Relaxed structures: I-42d CuInSe2(103) on I-42m Cu2CdGeSe4(103)

1 cell of CuInSe2(103) on 1 of Cu2CdGeSe4(103), with [010] along [010]; the film is strained by −0.5% and −1.9% in the plane and +1.1% along its normal. The learned potential PET-MAD placed the film on the substrate, for up to three pairs of terminations. DFT then relaxed up to 6 Å on each side of the interface, with the rest of the substrate held and the rest of the film rigid, and the same atoms of each slab alone.

The interface (8 Cd, 30 Cu, 8 Ge, 14 In and 60 Se atoms), relaxed in r2SCAN+rVV10:
120
Lattice="5.754 0 0 -2.877 10.2446 0 0 0 60.48" pbc="T T F"
Se -1.637 6.535 6.602
Se 4.273 2.668 7.335
Ge 3.315 4.721 7.668
Se 1.675 9.221 8.133
Cu 3.253 0.899 8.481
Cd 0.061 7.197 8.541
Se 1.454 4.91 9.069
Cu -0.191 3.094 9.315
Se 1.277 1.191 9.664
Ge 2.882 9.453 10.151
Se -1.529 7.546 10.69
Cu 2.86 5.585 10.916
Se 4.394 3.769 11.3
Cd 2.876 1.634 11.714
Se 1.55 9.78 12.137
Cu 0 7.981 12.486
Se 1.327 5.994 12.716
Ge 0 4.071 13.261
Se 1.327 2.147 13.807
Cu 0 0.16 14.036
Se -1.327 8.607 14.386
Cd 2.877 6.495 14.811
Se 4.427 4.383 15.236
Cu 2.877 2.584 15.586
Se 4.204 0.598 15.815
Ge 0 8.919 16.361
Se 1.327 6.995 16.907
Cu 0 5.008 17.136
Se 1.55 3.21 17.486
Cd 0 1.098 17.911
Se -1.327 9.23 18.336
Cu 2.877 7.432 18.686
Se 4.204 5.445 18.915
Ge 2.877 3.522 19.461
Se 4.204 1.598 20.006
Cu 0 9.856 20.236
Se 1.55 8.058 20.585
Cd 0 5.946 21.01
Se 1.55 3.834 21.436
Cu 0 2.035 21.785
Se 1.327 0.049 22.015
Ge 2.877 8.37 22.56
Se -1.55 6.446 23.106
Cu 2.877 4.459 23.335
Se 4.427 2.661 23.685
Cd 2.877 0.549 24.11
Se 1.55 8.681 24.535
Cu 0 6.883 24.885
Se 1.327 4.896 25.114
Ge -0.01 2.979 25.668
Se 1.321 1.049 26.177
Cu 2.884 9.307 26.43
Se -1.318 7.51 26.791
Cd 2.897 5.379 27.184
Se 4.434 3.295 27.658
Cu 2.873 1.514 27.941
Se 1.316 9.765 28.187
Ge 0.082 7.783 28.723
Se 1.387 5.867 29.304
Cu -0.026 3.943 29.58
Se 1.529 2.128 29.814
Cd 0.015 0.083 30.212
Se -1.411 8.109 30.655
Cu 2.915 6.207 31.118
Se 4.446 4.434 31.524
In 2.894 2.468 31.967
Se 4.458 0.391 32.498
In 0.063 8.556 32.815
Se 1.539 6.463 33.084
Cu -0.033 4.677 33.518
Se 1.293 2.716 34.011
Cu 0.062 0.729 34.462
Se -1.385 9.109 34.902
In 2.919 6.974 35.235
Se -1.191 5.007 35.61
In 2.909 3.038 36.02
Se 4.363 0.905 36.356
Cu 0.018 9.313 36.845
Se 1.317 7.34 37.25
Cu 0.022 5.362 37.649
Se 1.499 3.542 38.156
In 0.029 1.429 38.473
Se -1.21 9.696 38.874
In 2.908 7.718 39.278
Se -1.375 5.606 39.592
Cu 2.898 3.788 40.094
Se 4.194 1.813 40.503
Cu 0.022 10.08 40.902
Se 1.499 8.26 41.408
In 0.029 6.147 41.726
Se 1.667 4.169 42.127
In 0.031 2.191 42.531
Se 1.502 0.079 42.845
Cu 2.898 8.506 43.346
Se -1.56 6.531 43.755
Cu 2.899 4.553 44.155
Se 4.376 2.733 44.661
In 2.906 0.62 44.978
Se 1.667 8.887 45.379
In 0.031 6.909 45.783
Se 1.502 4.797 46.097
Cu 0.021 2.979 46.599
Se 1.317 1.004 47.008
Cu 2.899 9.271 47.407
Se -1.378 7.451 47.913
In 2.906 5.338 48.231
Se 4.551 3.361 48.674
In 2.882 1.384 49.051
Se 1.526 9.543 49.346
Cu 0.143 7.657 49.782
Se 1.319 5.623 50.303
Cu -0.221 3.734 50.875
Se 1.485 1.906 51.174
In 2.794 10.076 51.585
Se -1.319 8.011 51.68
In 3.384 5.635 51.869
Cu 3.342 1.757 52.644
Se 4.545 3.795 53.044
Cu 0.148 9.151 52.955
Se 4.597 0.179 53.885

The slab of I-42m Cu2CdGeSe4(103) alone (8 Cd, 16 Cu, 8 Ge and 32 Se atoms), relaxed in r2SCAN+rVV10:
64
Lattice="5.754 0 0 -2.877 10.2446 0 0 0 38.4" pbc="T T F"
Se -1.637 6.535 7.131
Se 4.273 2.668 7.864
Ge 3.315 4.721 8.197
Se 1.675 9.221 8.662
Cu 3.253 0.899 9.01
Cd 0.061 7.197 9.07
Se 1.454 4.91 9.598
Cu -0.191 3.094 9.844
Se 1.277 1.191 10.193
Ge 2.882 9.453 10.68
Se -1.529 7.546 11.219
Cu 2.86 5.585 11.445
Se 4.394 3.769 11.829
Cd 2.876 1.634 12.243
Se 1.55 9.78 12.666
Cu 0 7.981 13.015
Se 1.327 5.994 13.245
Ge 0 4.071 13.79
Se 1.327 2.147 14.336
Cu 0 0.16 14.565
Se -1.327 8.607 14.915
Cd 2.877 6.495 15.34
Se 4.427 4.383 15.765
Cu 2.877 2.584 16.115
Se 4.204 0.598 16.344
Ge 0 8.919 16.89
Se 1.327 6.995 17.436
Cu 0 5.008 17.665
Se 1.55 3.21 18.015
Cd 0 1.098 18.44
Se -1.327 9.23 18.865
Cu 2.877 7.432 19.215
Se 4.204 5.445 19.444
Ge 2.877 3.522 19.99
Se 4.204 1.598 20.535
Cu 0 9.856 20.765
Se 1.55 8.058 21.114
Cd 0 5.946 21.54
Se 1.55 3.834 21.965
Cu 0 2.035 22.314
Se 1.327 0.049 22.544
Ge 2.877 8.37 23.089
Se -1.55 6.446 23.635
Cu 2.877 4.459 23.864
Se 4.427 2.661 24.214
Cd 2.877 0.549 24.639
Se 1.55 8.681 25.064
Cu 0 6.883 25.414
Se 1.327 4.896 25.643
Ge -0.021 2.977 26.189
Se 1.324 1.057 26.716
Cu 2.836 9.335 27.003
Se -1.34 7.533 27.302
Cd 2.869 5.422 27.762
Se 4.333 3.216 28.131
Cu 2.574 1.537 28.709
Se 1.249 9.805 28.738
Ge 0.037 7.78 29.272
Cu 0.395 3.222 29.556
Se 1.123 5.67 29.792
Cd 0.469 0.121 30.25
Cu 2.895 6.792 30.588
Se 1.874 2.158 30.887
Se -1.223 8.173 31.261

The strained slab of I-42d CuInSe2(103) alone (14 Cu, 14 In and 28 Se atoms), relaxed in r2SCAN+rVV10:
56
Lattice="5.754 0 0 -2.877 10.2446 0 0 0 35.84" pbc="T T F"
Se -1.203 4.572 6.651
Se 4.537 0.359 7.458
In 3.423 2.705 7.715
Se 1.503 6.498 8.381
Cu -0.135 4.684 8.739
In 0.427 8.773 8.703
Se 1.331 2.713 9.268
Cu -0.085 0.733 9.542
Se -1.525 9.148 10.295
In 2.915 6.859 10.514
Se -1.172 4.932 10.933
In 2.874 2.998 11.344
Se 4.39 0.9 11.626
Cu 0.029 9.305 12.137
Se 1.323 7.318 12.564
Cu 0.028 5.341 12.963
Se 1.505 3.521 13.469
In 0.036 1.408 13.787
Se -1.203 9.675 14.188
In 2.914 7.696 14.592
Se -1.369 5.584 14.906
Cu 2.904 3.767 15.408
Se 4.2 1.792 15.817
Cu 0.028 10.059 16.216
Se 1.505 8.239 16.722
In 0.035 6.126 17.04
Se 1.673 4.148 17.44
In 0.037 2.17 17.844
Se 1.508 0.058 18.158
Cu 2.904 8.485 18.66
Se -1.554 6.51 19.069
Cu 2.905 4.532 19.468
Se 4.382 2.712 19.974
In 2.913 0.599 20.292
Se 1.673 8.866 20.693
In 0.037 6.888 21.097
Se 1.508 4.776 21.411
Cu 0.027 2.958 21.913
Se 1.323 0.983 22.322
Cu 2.905 9.25 22.721
Se -1.372 7.43 23.227
In 2.913 5.317 23.545
Se 4.557 3.339 23.988
In 2.888 1.363 24.365
Se 1.532 9.522 24.659
Cu 0.149 7.635 25.096
Se 1.325 5.601 25.616
Cu -0.214 3.713 26.189
Se 1.492 1.885 26.487
In 2.801 10.054 26.899
Se -1.312 7.989 26.994
In 3.39 5.614 27.183
Cu 3.348 1.735 27.957
Cu 0.154 9.129 28.268
Se 4.551 3.773 28.358
Se 4.604 0.157 29.198

The interface (8 Cd, 30 Cu, 8 Ge, 14 In and 60 Se atoms), relaxed in r2SCAN+rVV10:
120
Lattice="5.754 0 0 -2.877 10.2446 0 0 0 60.48" pbc="T T F"
Se 1.675 4.283 6.77
Se 1.875 0.046 7.16
Cu 0.034 5.642 7.477
Cd 0.474 2.098 7.764
Se -1.742 6.762 8.265
Cu -2.475 9.204 8.485
Ge 2.911 4.665 8.767
Cu 2.574 0.667 9.336
Se 4.131 2.647 9.284
Se 1.467 9.234 9.926
Cd 0.013 7.03 10.281
Se 1.536 4.911 10.74
Cu -0.044 3.105 11.03
Se 1.327 1.147 11.336
Ge 2.877 9.468 11.852
Se -1.55 7.544 12.398
Cu 2.877 5.557 12.628
Se 4.427 3.759 12.977
Cd 2.877 1.647 13.402
Se 1.55 9.78 13.828
Cu 0 7.981 14.177
Se 1.327 5.994 14.407
Ge 0 4.071 14.952
Se 1.327 2.147 15.498
Cu 0 0.16 15.727
Se -1.327 8.607 16.077
Cd 2.877 6.495 16.502
Se 4.427 4.383 16.927
Cu 2.877 2.584 17.277
Se 4.204 0.598 17.506
Ge 0 8.919 18.052
Se 1.327 6.995 18.598
Cu 0 5.008 18.827
Se 1.55 3.21 19.177
Cd 0 1.098 19.602
Se -1.327 9.23 20.027
Cu 2.877 7.432 20.377
Se 4.204 5.445 20.606
Ge 2.877 3.522 21.151
Se 4.204 1.598 21.697
Cu 0 9.856 21.926
Se 1.55 8.058 22.276
Cd 0 5.946 22.701
Se 1.55 3.834 23.127
Cu 0 2.035 23.476
Se 1.327 0.049 23.706
Ge 2.877 8.37 24.251
Se -1.55 6.446 24.797
Cu 2.877 4.459 25.026
Se 4.427 2.665 25.367
Cd 2.897 0.546 25.775
Se 1.559 8.685 26.238
Cu -0.011 6.907 26.573
Se 1.301 4.906 26.777
Ge 0.009 2.952 27.347
Se 1.347 1.033 27.855
Cu 2.837 9.345 28.159
Se -1.308 7.566 28.478
Cd 2.976 5.389 28.75
Se 4.393 3.254 29.304
Cu 2.885 1.422 29.672
Se 1.45 9.788 30.042
Ge 0.055 7.907 30.429
Se 1.292 5.809 30.822
Cu 0.022 3.787 31.184
Se 1.398 1.882 31.478
Cu -2.85 10.218 31.903
Se -1.333 8.375 32.392
In 2.954 6.239 32.84
Se 4.516 4.21 33.188
In 2.853 2.21 33.541
Se 4.413 0.141 33.892
Cu 0.027 8.582 34.365
Se 1.31 6.595 34.814
Cu 0.033 4.59 35.19
Se 1.517 2.781 35.717
In 0.046 0.67 36.024
Se -1.196 8.921 36.41
In 2.925 6.934 36.828
Se 4.396 4.822 37.142
Cu 2.915 3.004 37.644
Se 4.211 1.029 38.053
Cu 0.039 9.296 38.452
Se 1.516 7.476 38.958
In 0.046 5.363 39.276
Se 1.684 3.385 39.676
In 0.048 1.407 40.08
Se -1.358 9.54 40.394
Cu 2.915 7.722 40.896
Se -1.543 5.747 41.305
Cu 2.916 3.769 41.704
Se 4.393 1.95 42.21
In 0.046 10.081 42.528
Se 1.684 8.103 42.929
In 0.048 6.125 43.333
Se 1.519 4.013 43.647
Cu 0.038 2.196 44.149
Se 1.334 0.22 44.558
Cu 2.916 8.487 44.957
Se -1.361 6.668 45.463
In 2.923 4.554 45.781
Se 4.561 2.577 46.181
In 2.925 0.598 46.586
Se 1.519 8.731 46.9
Cu 0.038 6.913 47.401
Se 1.334 4.938 47.81
Cu 0.046 2.949 48.236
Se 1.517 1.103 48.738
In 2.887 9.25 49.021
Se -1.169 7.312 49.43
In 2.926 5.386 49.87
Se 4.241 3.104 50.076
Cu 2.777 1.289 50.814
Se 1.345 9.557 51.089
Cu -0.133 7.616 51.615
In 0.443 3.487 51.661
Se 1.507 5.757 51.993
In -2.331 9.562 52.658
Se 1.665 1.654 52.915
Se -1.19 7.695 53.715

The slab of I-42m Cu2CdGeSe4(103) alone (8 Cd, 16 Cu, 8 Ge and 32 Se atoms), relaxed in r2SCAN+rVV10:
64
Lattice="5.754 0 0 -2.877 10.2446 0 0 0 38.4" pbc="T T F"
Se 1.675 4.283 7.128
Se 1.875 0.046 7.518
Cu 0.034 5.642 7.836
Cd 0.474 2.098 8.122
Se -1.742 6.762 8.624
Cu -2.475 9.204 8.844
Ge 2.911 4.665 9.126
Se 4.131 2.647 9.643
Cu 2.574 0.667 9.695
Se 1.467 9.234 10.285
Cd 0.013 7.03 10.64
Se 1.536 4.911 11.099
Cu -0.044 3.105 11.389
Se 1.327 1.147 11.694
Ge 2.877 9.468 12.211
Se -1.55 7.544 12.757
Cu 2.877 5.557 12.986
Se 4.427 3.759 13.336
Cd 2.877 1.647 13.761
Se 1.55 9.78 14.186
Cu 0 7.981 14.536
Se 1.327 5.994 14.765
Ge 0 4.071 15.311
Se 1.327 2.147 15.856
Cu 0 0.16 16.086
Se -1.327 8.607 16.435
Cd 2.877 6.495 16.86
Se 4.427 4.383 17.286
Cu 2.877 2.584 17.635
Se 4.204 0.598 17.865
Ge 0 8.919 18.41
Se 1.327 6.995 18.956
Cu 0 5.008 19.185
Se 1.55 3.21 19.535
Cd 0 1.098 19.96
Se -1.327 9.23 20.385
Cu 2.877 7.432 20.735
Se 4.204 5.445 20.964
Ge 2.877 3.522 21.51
Se 4.204 1.598 22.056
Cu 0 9.856 22.285
Se 1.55 8.058 22.635
Cd 0 5.946 23.06
Se 1.55 3.834 23.485
Cu 0 2.035 23.835
Se 1.327 0.049 24.064
Ge 2.877 8.37 24.61
Se -1.55 6.446 25.155
Cu 2.877 4.459 25.385
Se 4.438 2.679 25.732
Cd 2.881 0.579 26.146
Se 1.518 8.68 26.57
Cu -0.021 6.861 26.959
Se 1.355 4.907 27.183
Ge 0 3.002 27.723
Se 1.272 1.011 28.208
Cu 2.678 9.359 28.568
Se -1.418 7.556 28.788
Cd 2.951 5.26 29.321
Cu 3.246 1.298 29.392
Se 4.542 3.229 29.745
Ge 0.445 7.729 30.191
Se 1.398 9.791 30.534
Se 1.268 5.924 31.257

The strained slab of I-42d CuInSe2(103) alone (14 Cu, 14 In and 28 Se atoms), relaxed in r2SCAN+rVV10:
56
Lattice="5.754 0 0 -2.877 10.2446 0 0 0 35.84" pbc="T T F"
Se 1.727 1.833 6.634
Se -1.188 8.451 7.51
Cu 0.173 3.123 7.555
Cu 0.497 0.249 7.886
In 3.384 6.609 8.646
Se 4.444 4.228 8.831
In 2.783 2.176 8.946
Se 4.388 0.118 9.348
Cu -0.169 8.532 9.662
Se 1.335 6.615 10.235
Cu 0.129 4.587 10.732
Se 1.532 2.72 11.198
In 0.023 0.627 11.481
Se -1.178 8.89 11.86
In 2.928 6.912 12.306
Se 4.399 4.8 12.62
Cu 2.918 2.982 13.122
Se 4.214 1.007 13.531
Cu 0.042 9.274 13.93
Se 1.519 7.454 14.436
In 0.049 5.341 14.754
Se 1.687 3.363 15.154
In 0.051 1.385 15.559
Se -1.355 9.518 15.873
Cu 2.918 7.7 16.374
Se -1.54 5.725 16.783
Cu 2.919 3.747 17.182
Se 4.396 1.927 17.689
In 0.049 10.059 18.006
Se 1.687 8.081 18.407
In 0.051 6.103 18.811
Se 1.522 3.991 19.125
Cu 0.041 2.174 19.627
Se 1.337 0.198 20.036
Cu 2.919 8.465 20.435
Se -1.358 6.646 20.941
In 2.926 4.532 21.259
Se 4.564 2.555 21.659
In 2.928 0.576 22.064
Se 1.522 8.709 22.378
Cu 0.041 6.891 22.879
Se 1.337 4.916 23.288
Cu 0.049 2.927 23.714
Se 1.52 1.081 24.216
In 2.89 9.228 24.499
Se -1.166 7.29 24.909
In 2.929 5.364 25.348
Se 4.244 3.082 25.554
Cu 2.78 1.267 26.292
Se 1.348 9.535 26.567
In 0.446 3.465 27.139
Cu -0.131 7.594 27.093
Se 1.51 5.735 27.471
In -2.328 9.54 28.136
Se 1.668 1.632 28.393
Se -1.187 7.673 29.194

The interface (8 Cd, 30 Cu, 8 Ge, 14 In and 60 Se atoms), relaxed in r2SCAN+rVV10:
120
Lattice="5.754 0 0 -2.877 10.2446 0 0 0 60.48" pbc="T T F"
Se 1.675 4.283 6.705
Se 1.875 0.046 7.094
Cu 0.034 5.642 7.412
Cd 0.474 2.098 7.699
Se -1.742 6.762 8.2
Cu -2.475 9.204 8.42
Ge 2.911 4.665 8.702
Se 4.131 2.647 9.219
Cu 2.574 0.667 9.271
Se 1.467 9.234 9.861
Cd 0.013 7.03 10.216
Se 1.536 4.911 10.675
Cu -0.044 3.105 10.965
Se 1.327 1.147 11.271
Ge 2.877 9.468 11.787
Se -1.55 7.544 12.333
Cu 2.877 5.557 12.562
Se 4.427 3.759 12.912
Cd 2.877 1.647 13.337
Se 1.55 9.78 13.762
Cu 0 7.981 14.112
Se 1.327 5.994 14.341
Ge 0 4.071 14.887
Se 1.327 2.147 15.433
Cu 0 0.16 15.662
Se -1.327 8.607 16.012
Cd 2.877 6.495 16.437
Se 4.427 4.383 16.862
Cu 2.877 2.584 17.212
Se 4.204 0.598 17.441
Ge 0 8.919 17.987
Se 1.327 6.995 18.532
Cu 0 5.008 18.762
Se 1.55 3.21 19.111
Cd 0 1.098 19.537
Se -1.327 9.23 19.962
Cu 2.877 7.432 20.312
Se 4.204 5.445 20.541
Ge 2.877 3.522 21.086
Se 4.204 1.598 21.632
Cu 0 9.856 21.861
Se 1.55 8.058 22.211
Cd 0 5.946 22.636
Se 1.55 3.834 23.061
Cu 0 2.035 23.411
Se 1.327 0.049 23.64
Ge 2.877 8.37 24.186
Se -1.55 6.446 24.732
Cu 2.877 4.459 24.961
Se 4.428 2.67 25.294
Cd 2.893 0.561 25.71
Se 1.551 8.688 26.167
Cu -0.019 6.898 26.52
Se 1.308 4.906 26.719
Ge -0.029 2.979 27.293
Se 1.354 1.079 27.786
Cu 2.888 9.363 28.048
Se -1.34 7.535 28.42
Cd 2.943 5.294 28.757
Se 4.535 3.304 29.311
Cu 2.852 1.64 29.605
Se 1.326 9.847 29.811
Ge 0.07 7.853 30.325
Se 1.192 5.781 30.779
Se 1.583 2.282 31.5
In 0.048 0.331 31.836
Se -1.308 8.333 32.321
In 2.88 6.184 32.764
Se 4.432 4.162 32.911
Cu 2.906 2.389 33.458
Se 4.203 0.389 33.896
Cu 0.056 8.646 34.283
Se 1.488 6.814 34.848
In -0.002 4.662 35.077
Se 1.679 2.721 35.518
In 0.052 0.742 35.917
Se -1.365 8.852 36.219
Cu 2.93 7.024 36.756
Se 4.205 5.038 37.141
Cu 2.91 3.061 37.54
Se 4.387 1.241 38.047
In 0.04 9.372 38.364
Se 1.678 7.394 38.765
In 0.042 5.416 39.169
Se 1.513 3.304 39.483
Cu 0.032 1.487 39.985
Se -1.549 9.756 40.394
Cu 2.91 7.778 40.793
Se -1.367 5.959 41.299
In 2.917 3.845 41.617
Se 4.555 1.868 42.017
In 0.042 10.134 42.422
Se 1.513 8.022 42.736
Cu 0.032 6.205 43.237
Se 1.328 4.229 43.646
Cu 0.033 2.252 44.046
Se 1.51 0.432 44.552
In 2.917 8.563 44.869
Se -1.199 6.586 45.27
In 2.919 4.607 45.674
Se 4.39 2.495 45.988
Cu 2.909 0.678 46.49
Se 1.328 8.947 46.899
Cu 0.033 6.97 47.298
Se 1.51 5.15 47.804
In 0.04 3.037 48.122
Se 1.685 1.059 48.565
In 2.893 9.327 48.942
Se -1.341 7.242 49.237
Cu 3.03 5.355 49.673
Se 4.206 3.321 50.194
Cu 2.668 1.433 50.766
Se 1.496 9.849 51.064
In -0.072 7.774 51.476
Se 1.569 5.709 51.571
In 0.518 3.333 51.76
Cu -2.402 9.7 52.535
Cu 3.036 6.849 52.846
Se 1.678 1.493 52.935
Se -1.146 8.122 53.776
